Relaxed crystal structures

Re6RuC (P-6m2), relaxed in r2SCAN:
{"group": "P-6m2", "cell": {"a": 2.789, "c": 15.885}, "sites": [["C", "1c", "1/3", "2/3", 0], ["Re", "2g", 0, 0, 0.0882], ["Re", "2h", "1/3", "2/3", 0.2254], ["Re", "2g", 0, 0, 0.3646], ["Ru", "1d", "1/3", "2/3", 0.5]]}

TiW7C (P4/mmm), relaxed in r2SCAN:
{"group": "P4/mmm", "cell": {"a": 3.171, "c": 13.365}, "sites": [["C", "1a", 0, 0, 0], ["Ti", "1c", 0.5, 0.5, 0], ["W", "2g", 0, 0, 0.15], ["W", "2h", 0.5, 0.5, 0.2613], ["W", "2g", 0, 0, 0.3825], ["W", "1d", 0.5, 0.5, 0.5]]}
